Relaxed point defects in TiV2C2 (Immm)

Each is one defect in a periodic cell, named by the atoms that it adds and removes. Nearby atoms may have rearranged, and its site needn't be the most stable one. Unless it was free, the lattice is the bulk crystal's, which may come from another functional.

One interstitial He atom (C22HeTi11V22), relaxed in r2SCAN with the lattice free:
56
Lattice="-3.0031 -8.0239 0 -13.5097 -14.0434 4.6248 -27.0194 -28.0869 0.0001" pbc="T T T"
C -31.541 -36.11 1.503
C -28.535 -32.1 1.51
C -25.529 -28.085 1.52
C -22.518 -28.085 1.502
C -22.521 -24.07 1.51
C -19.52 -24.076 1.519
C -16.516 -20.066 1.52
C -13.517 -16.044 1.524
C -10.525 -12.041 1.521
C -7.524 -12.033 1.515
C -7.518 -8.017 1.523
V -31.53 -34.092 1.75
V -28.531 -34.102 1.744
V -28.537 -30.103 1.741
V -25.528 -30.092 1.746
V -22.524 -26.07 1.742
V -19.522 -22.078 1.749
V -7.52 -10.033 1.75
V -16.57 -22.064 1.806
V -16.522 -18.053 1.752
V -13.519 -18.055 1.755
V -10.471 -14.038 1.806
V -30.08 -36.107 2.801
V -23.981 -28.081 2.801
V -36.033 -40.113 2.866
V -33.032 -36.121 2.859
V -30.032 -32.096 2.855
V -27.029 -32.099 2.853
V -21.029 -24.076 2.858
V -15.022 -20.058 2.863
V -18.021 -20.049 2.858
V -15.027 -16.06 2.867
V -12.019 -16.048 2.862
C -36.028 -42.129 3.105
C -36.03 -38.113 3.097
C -33.03 -38.119 3.088
C -30.026 -34.11 3.088
C -27.027 -30.087 3.083
C -24.034 -26.085 3.086
C -21.033 -26.076 3.092
C -21.028 -22.061 3.085
C -18.032 -22.067 3.104
C -15.025 -18.057 3.097
C -12.019 -14.042 3.088
Ti -40.539 -46.144 4.616
Ti -37.539 -42.123 4.616
Ti -34.527 -38.132 4.616
Ti -31.531 -34.077 4.616
Ti -28.535 -33.82 4.616
Ti -25.526 -30.329 4.616
Ti -28.528 -30.175 4.616
He -25.54 -28.355 4.616
Ti -22.535 -26.023 4.616
Ti -19.524 -22.089 4.616
Ti -16.522 -22.066 4.616
Ti -16.529 -18.047 4.616

One interstitial S atom (C30STi15V30), relaxed in r2SCAN with the lattice free:
76
Lattice="0 0 9.2576 -7.4958 -6.0427 -4.6288 7.4958 -6.0427 4.6288" pbc="T T T"
C -5.998 -6.013 -3.083
V -4.503 -6.048 -1.766
C -4.479 -8.06 -1.522
C -4.491 -4.031 -1.525
Ti -2.987 -8.06 -0.004
Ti -3.004 -4.114 -0.004
C -4.479 -8.06 1.514
C -1.506 -8.06 1.535
C 1.502 -8.06 1.535
C -1.502 -4.064 1.546
C 1.498 -4.064 1.546
C -4.491 -4.031 1.517
V -1.506 -10.05 1.778
V 1.501 -10.05 1.778
V -1.506 -6.07 1.778
V 1.501 -6.07 1.778
V -4.503 -6.048 1.757
V -1.482 -2.017 1.773
V 1.477 -2.017 1.773
V -0.002 -12.06 2.894
V -3.014 -8.06 2.87
V -0.002 -8.06 2.885
V 3.01 -8.06 2.87
V -0.002 -4.06 2.894
V -2.998 -4.029 2.863
V 2.993 -4.029 2.863
C -0.002 -10.06 3.111
C -0.002 -6.06 3.111
C -5.998 -6.013 3.075
C -3.009 -6.045 3.103
C 3.005 -6.045 3.103
C -0.002 -2.017 3.115
Ti -1.507 -10.084 4.625
Ti 1.503 -10.084 4.625
Ti -4.496 -5.963 4.625
Ti -1.507 -6.035 4.625
Ti 1.503 -6.035 4.625
Ti 4.492 -5.963 4.625
Ti -1.507 -2.017 4.625
Ti 1.502 -2.017 4.625
C -0.002 -10.06 6.138
C -0.002 -6.06 6.138
C -3.009 -6.045 6.146
C 3.005 -6.045 6.146
C -0.002 -2.017 6.134
C 5.994 -6.013 6.174
V -0.002 -12.06 6.355
V -3.014 -8.06 6.379
V -0.002 -8.06 6.364
V 3.01 -8.06 6.379
V -0.002 -4.06 6.355
V -2.998 -4.029 6.386
V 2.993 -4.029 6.386
V -1.506 -10.05 7.471
V 1.501 -10.05 7.471
V -1.506 -6.07 7.471
V 1.501 -6.07 7.471
V 4.498 -6.048 7.492
V -1.482 -2.017 7.476
V 1.477 -2.017 7.476
C -1.506 -8.06 7.714
C 1.502 -8.06 7.714
C 4.475 -8.06 7.736
C -1.502 -4.064 7.703
C 1.498 -4.064 7.703
C 4.487 -4.031 7.732
Ti -0.002 -11.831 9.253
Ti -0.002 -8.06 9.253
Ti 2.983 -8.06 9.253
Ti -0.002 -4.288 9.253
Ti 3 -4.114 9.253
S -0.002 -2.017 9.253
C 4.475 -8.06 10.771
C 4.487 -4.031 10.774
V 4.498 -6.048 11.015
C 5.994 -6.013 12.332

One interstitial B atom (BC30Ti15V30), relaxed in r2SCAN with the lattice free:
76
Lattice="0 0 9.1931 -7.4843 -6.0354 -4.5965 7.4843 -6.0354 4.5965" pbc="T T T"
C -5.99 -6.007 -3.067
V -4.497 -6.049 -1.746
C -4.495 -8.05 -1.538
C -4.488 -4.031 -1.52
Ti -2.991 -8.05 -0.004
Ti -3 -4.068 -0.004
C -4.495 -8.05 1.53
C -1.504 -8.05 1.523
C 1.5 -8.05 1.523
C -1.499 -4.058 1.53
C 1.494 -4.058 1.53
C -4.488 -4.031 1.512
V -4.497 -6.049 1.738
V -1.441 -2.015 1.656
V 1.437 -2.015 1.656
V -1.506 -10.042 1.753
V 1.502 -10.042 1.753
V -1.506 -6.058 1.753
V 1.502 -6.058 1.753
V -0.002 -12.061 2.868
V -3.014 -8.05 2.865
V -0.002 -8.05 2.864
V 3.01 -8.05 2.865
V -2.991 -4.016 2.85
V -0.002 -4.039 2.868
V 2.987 -4.016 2.85
C -0.002 -10.054 3.078
C -5.99 -6.007 3.058
C -3 -6.034 3.076
C -0.002 -6.046 3.078
C 2.996 -6.034 3.076
C -0.002 -2.015 3.056
Ti -1.501 -10.086 4.592
Ti 1.497 -10.086 4.592
Ti -4.489 -5.996 4.592
Ti -1.501 -6.014 4.592
Ti 1.497 -6.014 4.592
Ti 4.485 -5.996 4.592
Ti -1.5 -2.015 4.592
Ti 1.496 -2.015 4.592
C -0.002 -10.054 6.106
C -3 -6.034 6.109
C -0.002 -6.046 6.106
C 2.996 -6.034 6.109
C 5.986 -6.007 6.126
C -0.002 -2.015 6.129
V -0.002 -12.061 6.317
V -3.014 -8.05 6.319
V -0.002 -8.05 6.32
V 3.01 -8.05 6.319
V -2.991 -4.016 6.334
V -0.002 -4.039 6.317
V 2.987 -4.016 6.334
V -1.506 -10.042 7.431
V 1.502 -10.042 7.431
V -1.506 -6.058 7.431
V 1.502 -6.058 7.431
V 4.493 -6.049 7.447
V -1.441 -2.015 7.529
V 1.437 -2.015 7.529
C -1.504 -8.05 7.662
C 1.5 -8.05 7.662
C 4.491 -8.05 7.655
C -1.499 -4.058 7.655
C 1.494 -4.058 7.655
C 4.484 -4.031 7.673
Ti -0.002 -11.996 9.189
Ti -0.002 -8.05 9.189
Ti 2.986 -8.05 9.189
Ti -0.002 -4.104 9.189
Ti 2.995 -4.068 9.189
B -0.002 -2.015 9.189
C 4.491 -8.05 10.723
C 4.484 -4.031 10.705
V 4.493 -6.049 10.931
C 5.986 -6.007 12.252

One interstitial N atom (C30NTi15V30), relaxed in r2SCAN with the lattice free:
76
Lattice="0 0 9.1762 -7.4823 -6.0289 -4.5881 7.4823 -6.0289 4.5881" pbc="T T T"
C -5.974 -6.032 -3.075
V -4.481 -6.049 -1.75
C -4.486 -8.045 -1.528
C -4.474 -4.047 -1.523
Ti -2.981 -8.045 -0.004
Ti -2.981 -3.995 -0.004
C -4.486 -8.045 1.519
C -1.476 -8.045 1.519
C 1.513 -8.045 1.531
C -4.474 -4.047 1.514
C -1.487 -4.047 1.514
C 1.508 -4.03 1.513
V -1.549 -2.016 1.644
V -1.481 -10.041 1.742
V 1.519 -10.041 1.739
V -4.481 -6.049 1.742
V -1.481 -6.049 1.742
V 1.519 -6.049 1.739
V 1.495 -2.016 1.72
V 0.002 -4.013 2.84
V 3.001 -4.012 2.838
V 0.002 -0.02 2.84
V -2.981 -8.045 2.857
V 0.026 -8.045 2.859
V 3.07 -8.045 2.936
V -2.981 -4.04 2.861
C 0.008 -2.016 3.049
C 0.013 -10.059 3.067
C -5.974 -6.032 3.067
C -2.981 -6.042 3.07
C 0.013 -6.032 3.067
C 3.008 -6.014 3.065
Ti -1.484 -10.081 4.584
Ti 1.494 -10.137 4.584
N 4.502 -8.045 4.584
Ti 4.502 -6.066 4.584
Ti -4.477 -6.01 4.584
Ti -1.484 -6.01 4.584
Ti 1.494 -5.954 4.584
Ti -1.487 -2.016 4.584
Ti 1.505 -2.016 4.584
C 0.013 -10.059 6.101
C -2.981 -6.042 6.097
C 0.013 -6.032 6.101
C 3.008 -6.014 6.102
C 5.995 -6.014 6.102
C 0.008 -2.016 6.119
V 3.07 -8.045 6.232
V -2.981 -8.045 6.311
V 0.026 -8.045 6.309
V -2.981 -4.04 6.307
V 0.002 -4.013 6.328
V 3.001 -4.012 6.33
V 0.002 -0.02 6.328
V -1.481 -10.041 7.426
V 1.519 -10.041 7.428
V -1.481 -6.049 7.426
V 1.519 -6.049 7.428
V 4.502 -6.021 7.449
V 1.495 -2.016 7.447
V -1.549 -2.016 7.524
C -1.476 -8.045 7.649
C 1.513 -8.045 7.637
C 4.502 -8.045 7.637
C -1.487 -4.047 7.654
C 1.508 -4.03 7.655
C 4.502 -4.019 7.658
Ti 0.026 -11.982 9.172
Ti 0.016 -8.045 9.172
Ti 3.008 -8.045 9.172
Ti 0.026 -4.108 9.172
Ti 3.005 -4.052 9.172
C 4.502 -8.045 10.707
C 4.502 -4.019 10.685
V 4.502 -6.021 10.895
C 5.995 -6.014 12.242

One interstitial Li atom (C30LiTi15V30), relaxed in r2SCAN with the lattice free:
76
Lattice="0 0 9.2566 -7.4962 -6.0248 -4.6283 7.4962 -6.0248 4.6283" pbc="T T T"
C -5.985 -6.029 -3.142
V -7.463 -6.005 -1.837
V -4.501 -6.026 -1.784
C -4.504 -8.032 -1.548
C -4.507 -4.02 -1.54
Ti -3.002 -8.022 -0.025
Ti -3.001 -4.021 -0.025
C -4.504 -8.032 1.499
C -1.497 -8.034 1.494
C 1.509 -8.032 1.499
C -4.507 -4.02 1.491
C -1.497 -4.022 1.494
C 1.513 -4.02 1.491
V -1.497 -10.035 1.718
V 1.514 -10.037 1.727
V -4.501 -6.026 1.735
V -1.497 -6.034 1.72
V 1.507 -6.026 1.735
V 1.493 -2.021 1.742
V -7.463 -6.005 1.788
V -1.497 -2.008 1.753
V -2.997 -8.033 2.828
V 0.003 -8.033 2.828
V 3.008 -8.046 2.837
V -3 -4.037 2.832
V 0.006 -4.037 2.832
V 2.988 -4.013 2.853
C 0.003 -10.033 3.058
C -5.985 -6.029 3.093
C -2.995 -6.034 3.063
C 0.001 -6.034 3.063
C 2.99 -6.029 3.093
C -0.024 -2.01 3.096
Ti 1.487 -10.051 4.604
Ti -1.497 -9.939 4.604
Ti -4.486 -6.024 4.604
Ti -1.497 -5.971 4.604
Ti 1.491 -6.024 4.604
Ti 4.499 -6.04 4.604
Ti -1.497 -2.674 4.604
Ti 1.484 -2.007 4.604
C 0.003 -10.033 6.15
C -2.995 -6.034 6.144
C 0.001 -6.034 6.144
C 2.99 -6.029 6.115
C 5.999 -6.027 6.123
C -0.024 -2.01 6.112
V -2.997 -8.033 6.379
V 0.003 -8.033 6.379
V 3.008 -8.046 6.371
V -3 -4.037 6.375
V 0.006 -4.037 6.375
V 2.988 -4.013 6.355
V 4.468 -6.005 7.42
V -1.497 -10.035 7.49
V 1.514 -10.037 7.481
V -1.497 -6.034 7.488
V 1.507 -6.026 7.472
V -1.497 -2.008 7.454
V 1.493 -2.021 7.465
C -1.497 -8.034 7.713
C 1.509 -8.032 7.709
C 4.526 -8.035 7.724
C -1.497 -4.022 7.713
C 1.513 -4.02 7.716
C 4.499 -4.009 7.686
Ti 0.007 -8.022 9.232
Ti 3.018 -8.031 9.232
Li 5.999 -6.551 9.232
Ti 0.007 -4.021 9.232
Ti 3.015 -4.026 9.232
Ti 0.002 -0.015 9.232
C 4.526 -8.035 10.74
C 4.499 -4.009 10.778
V 4.468 -6.005 11.044
C 5.999 -6.027 12.341
